Relaxed crystal structures

Hf2AuN (P63/mmc), relaxed in r2SCAN:
{"group": "P6_3/mmc", "cell": {"a": 3.248, "c": 13.879}, "sites": [["Hf", "4f", "1/3", "2/3", 0.5898], ["Au", "2c", "1/3", "2/3", 0.25], ["N", "2a", 0, 0, 0]]}
